Relaxed structures from a DFT study of S on Re's site at the I2 stacking fault on (0001) in Re (P63/mmc)

They can include metastable forms and reference structures, such as a clean host or a free molecule. Learned potentials proposed many of the starting structures, and made any amorphous part.

A guest at one site (Re143S), relaxed in r2SCAN:
144
Lattice="8.2762 -4.7783 0 0 9.5565 0 -1.3794 -0.7964 26.7764" pbc="T T T"
Re 8.27 4.775 -0.001
Re 6.868 -3.988 2.232
Re 5.517 -1.605 2.229
Re 1.361 0.785 2.194
Re 6.886 0.783 2.232
Re 5.489 3.169 2.229
Re 1.369 5.58 2.229
Re 4.121 5.572 2.232
Re -0.02 7.942 2.232
Re 2.754 -1.591 2.259
Re 4.124 0.784 2.267
Re -0.001 3.181 2.259
Re 2.741 3.18 2.267
Re -0.068 -0.039 4.346
Re 2.76 -0.007 4.427
Re 1.374 2.393 4.427
Re 4.139 -2.391 4.451
Re 6.896 -2.394 4.473
Re 5.524 -0.012 4.452
Re 4.116 2.376 4.512
Re 6.872 2.371 4.451
Re -0.001 4.779 4.451
Re 2.751 4.79 4.452
Re 5.489 4.766 4.451
Re 1.375 7.169 4.473
S 1.071 0.618 6.35
Re 6.855 -3.994 6.693
Re 2.794 -1.569 6.698
Re 5.548 -1.607 6.695
Re 4.204 0.776 6.711
Re 6.904 0.782 6.694
Re 0.038 3.205 6.698
Re 5.529 3.192 6.694
Re 2.774 3.253 6.711
Re 1.383 5.608 6.695
Re 4.129 5.587 6.694
Re -0.031 7.934 6.693
Re 4.157 -2.38 8.909
Re 6.923 -2.389 8.894
Re 0.035 0.02 8.943
Re 2.772 0.026 8.942
Re 5.549 -0.003 8.922
Re 1.408 2.388 8.942
Re 4.144 2.393 8.887
Re 6.903 2.391 8.906
Re 0.018 4.79 8.909
Re 2.772 4.807 8.922
Re 5.522 4.783 8.906
Re 1.393 7.19 8.894
Re 6.918 -3.985 11.124
Re 2.777 -1.574 11.131
Re 4.145 0.797 11.133
Re 0.025 3.192 11.131
Re 2.762 3.191 11.133
Re 0.008 7.984 11.124
Re 5.547 -1.599 11.165
Re 1.39 0.803 11.24
Re 6.912 0.805 11.159
Re 5.516 3.185 11.166
Re 1.389 5.603 11.165
Re 4.153 5.584 11.159
Re 5.528 -3.181 13.386
Re 1.388 -0.8 13.382
Re 4.15 -0.79 13.376
Re 6.908 -0.787 13.381
Re 0.002 1.602 13.382
Re 2.778 1.604 13.388
Re 5.529 1.597 13.385
Re 1.391 3.989 13.376
Re 4.148 3.99 13.385
Re 6.908 3.988 13.37
Re 0.009 6.378 13.386
Re 2.772 6.376 13.381
Re 4.143 -2.385 15.629
Re 6.899 -2.382 15.633
Re 0.006 0.004 15.628
Re 2.763 0.004 15.623
Re 5.522 0.001 15.626
Re 1.385 2.391 15.623
Re 4.148 2.395 15.636
Re 6.903 2.394 15.625
Re 0.006 4.781 15.629
Re 2.762 4.782 15.626
Re 5.524 4.781 15.625
Re 1.386 7.166 15.633
Re 5.524 -3.182 17.842
Re 1.386 -0.793 17.845
Re 4.145 -0.791 17.847
Re 6.904 -0.793 17.849
Re 0.006 1.597 17.845
Re 2.765 1.596 17.847
Re 5.525 1.595 17.844
Re 1.387 3.985 17.847
Re 4.144 3.987 17.844
Re 0.006 6.375 17.842
Re 2.765 6.376 17.849
Re 6.902 3.985 17.851
Re 4.141 -2.39 20.079
Re 6.898 -2.39 20.088
Re 0.002 0.001 20.076
Re 2.759 -0.001 20.089
Re 5.517 -0.001 20.085
Re 1.379 2.389 20.089
Re 4.139 2.39 20.077
Re 6.896 2.389 20.09
Re 0.001 4.781 20.079
Re 2.758 4.778 20.085
Re 5.517 4.778 20.09
Re 1.379 7.169 20.088
Re 5.517 -3.184 22.316
Re 1.379 -0.793 22.305
Re 4.14 -0.797 22.308
Re 6.9 -0.796 22.305
Re 0.002 1.591 22.305
Re 2.762 1.595 22.307
Re 5.517 1.593 22.31
Re 1.38 3.984 22.308
Re 4.138 3.981 22.31
Re 6.9 3.984 22.3
Re 0.001 6.37 22.316
Re 2.761 6.373 22.305
Re 6.891 -2.394 24.544
Re 2.752 -0.002 24.541
Re 5.511 -0.007 24.545
Re 1.374 2.384 24.541
Re 6.889 2.384 24.543
Re 2.75 4.776 24.545
Re 5.509 4.774 24.543
Re 1.373 7.165 24.544
Re 4.129 -2.393 24.559
Re -0.008 -0.005 24.572
Re 4.13 2.384 24.56
Re -0.007 4.772 24.559
Re 5.514 -3.185 26.756
Re 1.378 -0.801 26.773
Re 4.129 -0.795 26.771
Re 6.886 -0.801 26.773
Re -0.005 1.594 26.773
Re 2.751 1.588 26.766
Re 5.512 1.588 26.763
Re 1.376 3.973 26.771
Re 4.132 3.979 26.763
Re -0.002 6.368 26.756
Re 2.749 6.364 26.773

A guest at one site (Re143S), relaxed in r2SCAN:
144
Lattice="8.2762 -4.7783 0 0 9.5565 0 -1.3794 -0.7964 26.7764" pbc="T T T"
Re 6.9 -2.385 -0.002
Re 5.524 0.002 -0.003
Re 2.764 4.782 -0.003
Re 1.385 7.168 -0.002
Re 6.902 -3.981 2.221
Re 2.763 -1.592 2.227
Re 5.519 -1.594 2.235
Re 1.38 0.796 2.249
Re 4.14 0.798 2.226
Re 6.898 0.797 2.221
Re 0.003 3.188 2.227
Re 2.761 3.186 2.226
Re 5.521 3.187 2.24
Re 1.38 5.576 2.235
Re 4.14 5.575 2.221
Re 0.003 7.967 2.221
Re 6.904 -2.389 4.441
Re 5.527 0.005 4.444
Re 4.144 2.392 4.445
Re 6.909 2.391 4.449
Re 2.769 4.784 4.444
Re 5.526 4.787 4.449
Re 1.383 7.173 4.441
Re 4.143 -2.383 4.454
Re 0.003 0.001 4.459
Re 2.767 0.003 4.452
Re 1.387 2.395 4.452
Re 0.008 4.779 4.454
Re 6.902 -3.986 6.724
Re 2.766 -1.6 6.699
Re 5.533 -1.598 6.676
Re 1.386 0.8 6.688
Re 4.151 0.791 6.698
Re 6.899 0.804 6.68
Re -0.002 3.195 6.699
Re 2.761 3.199 6.698
Re 5.514 3.183 6.672
Re 1.383 5.59 6.676
Re 4.147 5.572 6.68
Re 0 7.97 6.724
Re 2.802 -0.014 8.838
Re 1.389 2.433 8.838
Re 4.166 -2.394 8.897
Re 6.924 -2.402 8.938
Re -0.004 -0.003 8.889
Re 5.534 -0.011 8.906
Re 4.143 2.392 8.89
Re 6.885 2.391 8.904
Re 0.01 4.805 8.897
Re 2.758 4.798 8.906
Re 5.513 4.766 8.904
Re 1.382 7.196 8.938
S 1.721 0.993 10.783
Re 6.818 -3.986 11.149
Re 4.183 0.79 11.146
Re 2.776 3.227 11.146
Re -0.042 7.897 11.149
Re 2.761 -1.689 11.166
Re 5.5 -1.58 11.168
Re 6.915 0.801 11.152
Re -0.082 3.235 11.166
Re 5.469 3.157 11.168
Re 1.383 5.553 11.168
Re 4.152 5.588 11.152
Re 6.944 4.009 13.339
Re 5.474 -3.167 13.398
Re 1.37 -0.84 13.446
Re 4.081 -0.776 13.357
Re 6.856 -0.78 13.394
Re -0.042 1.606 13.446
Re 5.546 1.603 13.383
Re 1.369 3.922 13.357
Re 4.161 4 13.383
Re -0.005 6.323 13.398
Re 2.753 6.327 13.394
Re 2.794 1.613 13.503
Re 4.128 -2.391 15.621
Re 6.898 -2.401 15.597
Re -0.007 -0.004 15.646
Re 2.748 -0.008 15.648
Re 5.503 -0.006 15.622
Re 1.368 2.383 15.648
Re 4.127 2.383 15.607
Re 6.889 2.393 15.623
Re -0.006 4.77 15.621
Re 2.746 4.768 15.622
Re 5.517 4.769 15.623
Re 1.37 7.174 15.597
Re 5.513 -3.187 17.852
Re 1.375 -0.803 17.86
Re 4.143 -0.802 17.871
Re 6.894 -0.799 17.851
Re -0.007 1.592 17.86
Re 2.759 1.592 17.854
Re 5.516 1.591 17.857
Re 1.377 3.988 17.871
Re 4.136 3.981 17.857
Re 6.887 3.976 17.864
Re -0.003 6.367 17.852
Re 2.756 6.369 17.851
Re 4.132 -2.392 20.079
Re 6.89 -2.389 20.085
Re -0.004 -0.003 20.081
Re 2.755 -0.002 20.074
Re 5.514 -0.001 20.075
Re 1.377 2.386 20.074
Re 4.139 2.389 20.09
Re 6.896 2.387 20.077
Re -0.006 4.774 20.079
Re 2.757 4.775 20.075
Re 5.516 4.778 20.077
Re 1.376 7.161 20.085
Re 5.519 -3.184 22.313
Re 1.383 -0.796 22.315
Re 4.141 -0.795 22.31
Re 6.898 -0.796 22.317
Re 0.002 1.595 22.315
Re 2.76 1.593 22.319
Re 5.522 1.594 22.314
Re 1.382 3.983 22.31
Re 4.142 3.984 22.314
Re 6.899 3.982 22.314
Re 0.002 6.37 22.313
Re 2.76 6.371 22.317
Re 4.138 -2.39 24.537
Re 6.897 -2.392 24.542
Re 0 0 24.539
Re 2.758 -0.001 24.549
Re 5.516 -0.001 24.544
Re 1.379 2.388 24.549
Re 4.138 2.389 24.534
Re 6.896 2.388 24.548
Re -0.001 4.778 24.537
Re 2.757 4.777 24.544
Re 5.516 4.778 24.548
Re 1.378 7.168 24.542
Re 2.765 -3.181 26.766
Re -1.371 -0.792 26.763
Re 1.383 -0.792 26.767
Re 0.006 1.593 26.767
Re 2.765 1.596 26.77
Re 5.522 1.597 26.771
Re -1.372 3.984 26.766
Re 4.144 3.983 26.771

A guest at one site (Re143S), relaxed in r2SCAN:
144
Lattice="8.2762 -4.7783 0 0 9.5565 0 -1.3794 -0.7964 26.7764" pbc="T T T"
Re 4.137 -2.389 0.012
Re -0.001 -0.001 0.027
Re 4.133 2.386 0.013
Re 0 4.777 0.012
Re 6.886 -3.983 2.23
Re 2.751 -1.593 2.216
Re 5.515 -1.598 2.224
Re 1.38 0.797 2.228
Re 4.13 0.786 2.229
Re 6.886 0.793 2.227
Re -0.004 3.179 2.216
Re 2.746 3.184 2.229
Re 5.512 3.182 2.207
Re 1.374 5.575 2.224
Re 4.13 5.567 2.227
Re -0.006 7.955 2.23
Re 4.121 -2.382 4.439
Re -0.006 -0.003 4.405
Re 4.147 2.395 4.439
Re -0.002 4.76 4.439
Re 6.89 -2.382 4.468
Re 2.752 0.006 4.492
Re 5.511 0.002 4.452
Re 1.381 2.38 4.492
Re 6.894 2.378 4.467
Re 2.757 4.772 4.452
Re 5.506 4.781 4.467
Re 1.383 7.158 4.468
Re 6.855 -3.969 6.609
Re -0.009 7.921 6.609
Re 2.743 -1.585 6.731
Re 5.499 -1.588 6.685
Re 1.388 0.802 6.663
Re 4.142 0.803 6.682
Re 6.9 0.783 6.686
Re -0.001 3.168 6.731
Re 2.766 3.186 6.682
Re 5.51 3.181 6.701
Re 1.374 5.556 6.685
Re 4.128 5.584 6.686
S -0.303 -0.175 8.556
Re 4.146 -2.388 8.914
Re 6.867 -2.351 8.903
Re 2.803 0.045 8.911
Re 5.517 -0.007 8.907
Re 1.441 2.405 8.911
Re 4.173 2.409 8.914
Re 6.913 2.362 8.904
Re 0.005 4.784 8.914
Re 2.752 4.781 8.907
Re 5.502 4.806 8.904
Re 1.398 7.123 8.903
Re 2.715 -1.56 11.119
Re 6.902 0.776 11.15
Re 0.006 3.131 11.119
Re 5.566 3.213 11.138
Re 4.123 5.589 11.15
Re 6.872 -3.957 11.233
Re 5.493 -1.568 11.16
Re 1.419 0.819 11.211
Re 4.178 0.815 11.165
Re 2.795 3.211 11.165
Re 1.389 5.541 11.16
Re 0.009 7.93 11.233
Re 2.759 1.593 13.344
Re 5.528 -3.186 13.358
Re 1.396 -0.797 13.421
Re 4.139 -0.8 13.369
Re 6.912 -0.795 13.356
Re 0.008 1.608 13.421
Re 5.522 1.6 13.374
Re 1.377 3.984 13.369
Re 4.146 3.982 13.374
Re 6.894 3.98 13.402
Re 0.005 6.38 13.358
Re 2.768 6.383 13.356
Re 4.141 -2.391 15.64
Re 6.897 -2.385 15.627
Re 0.002 0.001 15.643
Re 2.765 0.007 15.628
Re 5.521 0 15.63
Re 1.388 2.391 15.628
Re 4.138 2.389 15.64
Re 6.901 2.39 15.628
Re 0 4.782 15.64
Re 2.76 4.782 15.63
Re 5.521 4.781 15.628
Re 1.383 7.165 15.627
Re 5.523 -3.186 17.84
Re 1.385 -0.796 17.839
Re 4.144 -0.795 17.837
Re 0.003 1.597 17.839
Re 5.518 1.593 17.835
Re 1.383 3.987 17.837
Re 4.139 3.982 17.835
Re 0.003 6.376 17.84
Re 6.901 -0.793 17.853
Re 2.759 1.593 17.86
Re 6.898 3.983 17.859
Re 2.764 6.373 17.853
Re 4.138 -2.389 20.081
Re 6.895 -2.393 20.084
Re 0.002 0.001 20.074
Re 2.757 -0.004 20.085
Re 5.514 0.001 20.087
Re 1.375 2.389 20.085
Re 4.141 2.391 20.078
Re 6.895 2.386 20.085
Re 0 4.778 20.081
Re 2.758 4.775 20.087
Re 5.514 4.778 20.085
Re 1.376 7.168 20.084
Re 5.519 -3.186 22.315
Re 1.379 -0.795 22.32
Re 4.139 -0.797 22.313
Re 6.899 -0.796 22.292
Re 0.001 1.592 22.32
Re 2.759 1.593 22.292
Re 5.517 1.594 22.318
Re 1.38 3.983 22.313
Re 4.139 3.981 22.318
Re 6.897 3.982 22.29
Re 0 6.372 22.315
Re 2.76 6.373 22.292
Re 4.131 -2.394 24.545
Re 6.892 -2.388 24.544
Re -0.008 -0.005 24.542
Re 2.754 0 24.539
Re 5.514 -0.005 24.541
Re 1.377 2.385 24.539
Re 6.892 2.39 24.537
Re -0.008 4.774 24.545
Re 2.753 4.778 24.541
Re 5.516 4.773 24.537
Re 1.378 7.163 24.544
Re 4.129 2.384 24.552
Re 5.516 -3.186 26.759
Re 1.378 -0.798 26.757
Re 4.137 -0.795 26.765
Re -0.002 1.592 26.757
Re 5.517 1.592 26.76
Re 1.38 3.981 26.765
Re 4.137 3.981 26.76
Re -0.001 6.37 26.759

A guest at one site (Re143S), relaxed in r2SCAN:
144
Lattice="8.2762 -4.7783 0 0 9.5565 0 -1.3794 -0.7964 26.7764" pbc="T T T"
Re 2.767 -0.001 0.004
Re 6.905 2.394 -0.001
Re 2.762 4.776 -0.001
Re 5.527 -1.599 2.222
Re 1.376 0.796 2.183
Re 6.896 0.793 2.233
Re 5.5 3.178 2.22
Re 1.376 5.591 2.22
Re 4.14 5.575 2.232
Re 6.896 -3.995 2.259
Re 2.764 -1.587 2.265
Re 4.134 0.787 2.265
Re 0.011 3.191 2.258
Re 2.753 3.185 2.265
Re -0.004 7.967 2.265
Re 4.151 -2.401 4.448
Re 6.889 -2.382 4.447
Re -0.004 0.004 4.432
Re 2.786 -0.012 4.424
Re 1.374 2.392 4.429
Re 6.879 2.386 4.437
Re 2.754 4.799 4.438
Re 5.537 -0.002 4.45
Re 4.124 2.384 4.493
Re 0.007 4.792 4.452
Re 5.511 4.768 4.451
Re 1.379 7.187 4.493
S 0.946 1.051 6.604
Re 6.831 -3.992 6.688
Re 2.815 -1.6 6.69
Re 5.543 -1.608 6.697
Re 4.171 0.751 6.69
Re 6.883 0.822 6.69
Re -0.023 3.248 6.688
Re 2.775 3.238 6.689
Re 5.509 3.186 6.698
Re 1.374 5.582 6.697
Re 4.109 5.573 6.69
Re -0.038 7.922 6.69
Re 4.152 -2.396 8.91
Re 6.898 -2.386 8.911
Re 0.017 0.005 8.909
Re 2.783 -0.009 8.926
Re 5.536 -0.002 8.911
Re 1.386 2.378 8.915
Re 4.129 2.383 8.88
Re 6.89 2.389 8.916
Re 0.007 4.785 8.902
Re 2.76 4.791 8.917
Re 5.517 4.775 8.904
Re 1.385 7.186 8.88
Re 6.91 -4 11.123
Re 2.771 -1.584 11.124
Re 4.136 0.784 11.125
Re 0.023 3.183 11.125
Re 2.749 3.181 11.122
Re 0 7.976 11.121
Re 5.544 -1.606 11.155
Re 1.38 0.798 11.206
Re 6.902 0.795 11.156
Re 5.501 3.176 11.159
Re 1.381 5.596 11.16
Re 4.143 5.573 11.156
Re 5.523 -3.189 13.378
Re 1.382 -0.804 13.372
Re 4.143 -0.798 13.371
Re 6.904 -0.796 13.378
Re 0 1.594 13.369
Re 2.77 1.597 13.378
Re 5.522 1.589 13.377
Re 1.386 3.984 13.366
Re 4.14 3.982 13.38
Re 6.901 3.978 13.367
Re 0.002 6.373 13.381
Re 2.767 6.372 13.378
Re 4.141 -2.39 15.624
Re 6.896 -2.388 15.625
Re 0.003 0 15.623
Re 2.759 0 15.614
Re 5.518 -0.003 15.618
Re 1.381 2.387 15.614
Re 4.144 2.39 15.631
Re 6.898 2.389 15.618
Re 0.003 4.777 15.625
Re 2.758 4.776 15.619
Re 5.52 4.777 15.619
Re 1.382 7.163 15.623
Re 5.523 -3.185 17.842
Re 1.385 -0.796 17.844
Re 4.142 -0.793 17.843
Re 6.902 -0.796 17.842
Re 0.005 1.595 17.841
Re 2.763 1.594 17.841
Re 5.524 1.593 17.844
Re 1.386 3.982 17.846
Re 4.143 3.985 17.84
Re 6.901 3.982 17.845
Re 0.005 6.373 17.839
Re 2.763 6.373 17.842
Re 4.141 -2.389 20.071
Re 6.899 -2.39 20.086
Re 0.002 0.001 20.067
Re 2.76 0 20.087
Re 5.519 -0.002 20.082
Re 1.381 2.389 20.087
Re 4.139 2.39 20.069
Re 6.898 2.389 20.088
Re 0.001 4.78 20.071
Re 2.76 4.779 20.082
Re 5.518 4.777 20.087
Re 1.381 7.168 20.085
Re 5.52 -3.182 22.309
Re 1.382 -0.792 22.299
Re 4.143 -0.797 22.31
Re 6.904 -0.793 22.309
Re 0.005 1.592 22.304
Re 2.766 1.597 22.31
Re 5.519 1.595 22.304
Re 1.383 3.986 22.303
Re 4.142 3.982 22.31
Re 6.903 3.986 22.303
Re 0.004 6.37 22.314
Re 2.765 6.376 22.308
Re 6.895 -2.39 24.541
Re 2.755 0 24.537
Re 5.517 -0.001 24.543
Re 1.379 2.39 24.536
Re 6.894 2.388 24.535
Re 2.757 4.778 24.543
Re 5.516 4.779 24.54
Re 1.377 7.169 24.537
Re 4.136 -2.39 24.564
Re -0.001 -0.001 24.577
Re 4.138 2.387 24.564
Re 0 4.778 24.565
Re 5.52 -3.183 26.768
Re -1.379 -0.795 26.771
Re 4.14 -0.787 26.764
Re 6.895 -0.799 26.768
Re 0.004 1.598 26.769
Re 2.76 1.594 26.762
Re 4.142 3.99 26.765
Re 0.002 6.375 26.759
Re 2.753 6.371 26.767

A guest at one site (Re143S), relaxed in r2SCAN:
144
Lattice="8.2762 -4.7783 0 0 9.5565 0 -1.3794 -0.7964 26.7764" pbc="T T T"
Re 6.917 -2.397 0.037
Re 1.384 7.188 0.036
Re 6.862 -4.034 2.232
Re 2.795 -1.632 2.232
Re 5.525 -1.594 2.223
Re 4.199 0.782 2.234
Re 6.925 0.79 2.23
S 1.799 1.037 2.154
Re -0.014 3.234 2.232
Re 2.777 3.244 2.234
Re 5.487 3.167 2.225
Re 1.383 5.58 2.223
Re 4.148 5.601 2.23
Re -0.062 7.958 2.232
Re 6.913 -2.398 4.418
Re 5.526 -0.009 4.45
Re 2.756 4.788 4.449
Re 1.381 7.183 4.418
Re 4.156 -2.391 4.47
Re -0.011 -0.007 4.474
Re 2.751 0.01 4.467
Re 1.385 2.375 4.467
Re 4.148 2.393 4.462
Re 6.888 2.377 4.455
Re 0.009 4.792 4.469
Re 5.503 4.775 4.456
Re 6.897 -3.995 6.649
Re 2.761 -1.589 6.647
Re 0.005 3.184 6.647
Re -0.01 7.969 6.649
Re 5.533 -1.601 6.7
Re 4.134 0.78 6.655
Re 6.895 0.795 6.685
Re 2.743 3.189 6.655
Re 5.502 3.175 6.695
Re 1.381 5.591 6.7
Re 4.137 5.572 6.685
Re 1.379 0.795 6.76
Re 4.136 -2.386 8.9
Re 6.902 -2.39 8.908
Re -0.005 -0.004 8.899
Re 2.766 -0.002 8.908
Re 5.518 0.006 8.906
Re 1.382 2.394 8.908
Re 4.141 2.39 8.903
Re 6.907 2.387 8.909
Re 0.003 4.773 8.9
Re 2.766 4.774 8.907
Re 5.522 4.786 8.908
Re 1.383 7.17 8.908
Re 5.519 -1.594 11.135
Re 1.379 0.795 11.125
Re 5.52 3.186 11.137
Re 1.381 5.575 11.135
Re 6.898 -3.984 11.163
Re 2.76 -1.594 11.166
Re 4.14 0.796 11.161
Re 6.898 0.794 11.154
Re 0.001 3.186 11.166
Re 2.76 3.185 11.161
Re 4.138 5.574 11.154
Re 0 7.963 11.163
Re 5.518 -3.184 13.369
Re 1.38 -0.795 13.374
Re 4.141 -0.797 13.375
Re 6.897 -0.799 13.379
Re 0.003 1.591 13.375
Re 2.761 1.593 13.378
Re 5.52 1.594 13.372
Re 1.382 3.983 13.375
Re 4.142 3.982 13.372
Re 6.894 3.979 13.383
Re 0.002 6.369 13.369
Re 2.758 6.37 13.379
Re 4.139 -2.391 15.626
Re 6.898 -2.393 15.631
Re 0 -0.001 15.623
Re 2.759 -0.003 15.633
Re 5.517 0 15.629
Re 1.378 2.389 15.633
Re 4.137 2.387 15.626
Re 6.896 2.386 15.632
Re 0 4.778 15.626
Re 2.76 4.776 15.628
Re 5.515 4.778 15.632
Re 1.378 7.168 15.631
Re 1.381 -0.793 17.844
Re 4.142 -0.798 17.846
Re 6.9 -0.795 17.837
Re 0.005 1.591 17.844
Re 2.763 1.594 17.841
Re 5.519 1.593 17.849
Re 1.381 3.984 17.847
Re 4.14 3.981 17.848
Re 6.9 3.982 17.83
Re 2.762 6.371 17.837
Re 5.52 -3.184 17.853
Re 0.003 6.37 17.852
Re 4.136 -2.393 20.097
Re 6.897 -2.389 20.08
Re -0.002 -0.002 20.111
Re 2.759 0.001 20.083
Re 5.518 -0.003 20.087
Re 1.381 2.387 20.083
Re 4.137 2.387 20.097
Re 6.897 2.39 20.081
Re -0.004 4.776 20.097
Re 2.758 4.778 20.087
Re 5.519 4.776 20.081
Re 1.38 7.165 20.08
Re 5.521 -3.185 22.297
Re 1.384 -0.796 22.307
Re 4.139 -0.792 22.305
Re 6.9 -0.8 22.322
Re 0.004 1.595 22.307
Re 2.762 1.594 22.313
Re 5.527 1.591 22.303
Re 1.385 3.979 22.304
Re 4.143 3.989 22.304
Re 6.896 3.98 22.325
Re 0.004 6.372 22.297
Re 2.758 6.374 22.322
Re 4.152 -2.398 24.544
Re 0.001 -0.001 24.507
Re 5.513 -0.002 24.545
Re 4.123 2.379 24.547
Re 0 4.793 24.544
Re 2.756 4.773 24.545
Re 6.899 -2.394 24.578
Re 2.755 -0.016 24.571
Re 1.364 2.392 24.571
Re 6.887 2.392 24.578
Re 5.516 4.766 24.579
Re 1.377 7.17 24.578
Re 6.871 3.966 26.735
Re 2.777 -3.191 26.751
Re 1.387 -0.791 26.752
Re 4.147 -0.807 26.773
Re 0.009 1.595 26.751
Re 2.768 1.597 26.762
Re 5.508 1.578 26.769
Re -1.374 3.999 26.751
Re 1.376 3.993 26.773
Re 4.122 3.979 26.768

A guest at one site (Re143S), relaxed in r2SCAN:
144
Lattice="8.2762 -4.7783 0 0 9.5565 0 -1.3794 -0.7964 26.7764" pbc="T T T"
Re 0 4.774 -0.001
Re 4.136 7.168 -0.001
S 7.863 4.539 0.079
Re 6.889 -3.989 2.249
Re 2.739 -1.586 2.181
Re 5.501 -1.589 2.246
Re 4.156 0.797 2.226
Re 6.902 0.784 2.223
Re -0.003 3.162 2.181
Re 2.769 3.199 2.227
Re 5.51 3.18 2.236
Re 1.375 5.557 2.246
Re 4.131 5.583 2.223
Re -0.009 7.958 2.249
Re 1.407 0.811 2.265
Re 6.899 -2.393 4.421
Re 2.76 0.009 4.42
Re 1.39 2.384 4.42
Re 4.153 2.396 4.447
Re 6.912 2.383 4.428
Re 5.521 4.792 4.428
Re 1.378 7.169 4.421
Re 4.124 -2.383 4.451
Re -0.001 -0.002 4.484
Re 5.52 0.003 4.453
Re 0 4.76 4.451
Re 2.764 4.777 4.453
Re 6.896 -3.983 6.691
Re 2.759 -1.595 6.702
Re 5.52 -1.597 6.676
Re 1.382 0.796 6.673
Re 4.137 0.789 6.694
Re 6.894 0.799 6.692
Re -0.001 3.184 6.703
Re 2.753 3.186 6.694
Re 5.515 3.182 6.686
Re 1.378 5.577 6.676
Re 4.14 5.569 6.692
Re 0 7.961 6.691
Re 4.141 -2.387 8.895
Re 6.898 -2.387 8.905
Re 0.002 0 8.884
Re 2.759 0.001 8.905
Re 5.52 -0.001 8.902
Re 1.381 2.386 8.905
Re 4.14 2.389 8.894
Re 6.897 2.39 8.903
Re 0.005 4.778 8.895
Re 2.76 4.779 8.902
Re 5.52 4.776 8.903
Re 1.383 7.165 8.905
Re 6.899 -3.983 11.158
Re 2.761 -1.593 11.151
Re 5.518 -1.597 11.163
Re 1.379 0.795 11.168
Re 4.139 0.793 11.155
Re 6.897 0.796 11.157
Re 0.002 3.185 11.151
Re 2.758 3.185 11.156
Re 5.515 3.183 11.157
Re 1.378 5.574 11.163
Re 4.139 5.573 11.157
Re 0.002 7.963 11.158
Re 5.521 -3.19 13.384
Re 1.381 -0.797 13.385
Re 4.138 -0.799 13.38
Re 6.897 -0.799 13.366
Re 0.002 1.593 13.385
Re 2.761 1.592 13.369
Re 5.518 1.592 13.383
Re 1.379 3.981 13.38
Re 4.139 3.981 13.383
Re 6.895 3.979 13.358
Re -0.001 6.374 13.384
Re 2.758 6.37 13.366
Re 4.135 -2.393 15.626
Re 6.895 -2.388 15.632
Re -0.004 -0.004 15.622
Re 2.757 0.001 15.629
Re 5.518 -0.004 15.629
Re 1.38 2.385 15.629
Re 4.133 2.384 15.628
Re 6.895 2.391 15.626
Re -0.003 4.775 15.626
Re 2.757 4.779 15.629
Re 5.52 4.773 15.626
Re 1.381 7.163 15.632
Re 5.52 -3.185 17.833
Re 1.381 -0.797 17.835
Re 4.141 -0.797 17.845
Re 0.002 1.592 17.835
Re 5.519 1.593 17.838
Re 1.381 3.982 17.845
Re 4.14 3.98 17.838
Re 0.003 6.371 17.833
Re 6.9 -0.797 17.871
Re 2.761 1.592 17.869
Re 6.899 3.982 17.887
Re 2.761 6.372 17.871
Re 4.144 -2.392 20.091
Re 6.895 -2.395 20.078
Re 0.009 0.003 20.093
Re 2.756 -0.01 20.078
Re 5.513 0.004 20.079
Re 1.371 2.39 20.078
Re 4.139 2.388 20.088
Re 6.896 2.382 20.082
Re 0.002 4.783 20.091
Re 2.761 4.77 20.079
Re 5.513 4.779 20.082
Re 1.375 7.166 20.078
Re 6.899 3.981 22.236
Re 4.142 -0.794 22.315
Re 6.897 -0.812 22.293
Re 2.776 1.601 22.297
Re 5.534 1.589 22.344
Re 1.384 3.982 22.314
Re 4.145 3.996 22.344
Re 2.747 6.377 22.293
Re 5.521 -3.191 22.351
Re 1.381 -0.786 22.35
Re 0.011 1.587 22.35
Re -0.002 6.374 22.351
Re 4.122 -2.388 24.524
Re 0.014 0.006 24.52
Re 2.775 0.002 24.542
Re 5.523 -0.011 24.548
Re 1.39 2.4 24.542
Re 4.13 2.383 24.534
Re 6.893 2.401 24.53
Re -0.006 4.762 24.524
Re 2.753 4.786 24.548
Re 5.527 4.766 24.53
Re 6.896 -2.406 24.58
Re 1.366 7.173 24.58
Re 5.485 -3.149 26.762
Re 4.132 -0.824 26.766
Re 1.415 -0.745 26.763
Re 5.501 1.534 26.762
Re 0.064 1.595 26.763
Re 2.791 1.61 26.774
Re 1.353 3.988 26.766
Re 4.08 3.995 26.762
Re 0.017 6.322 26.762
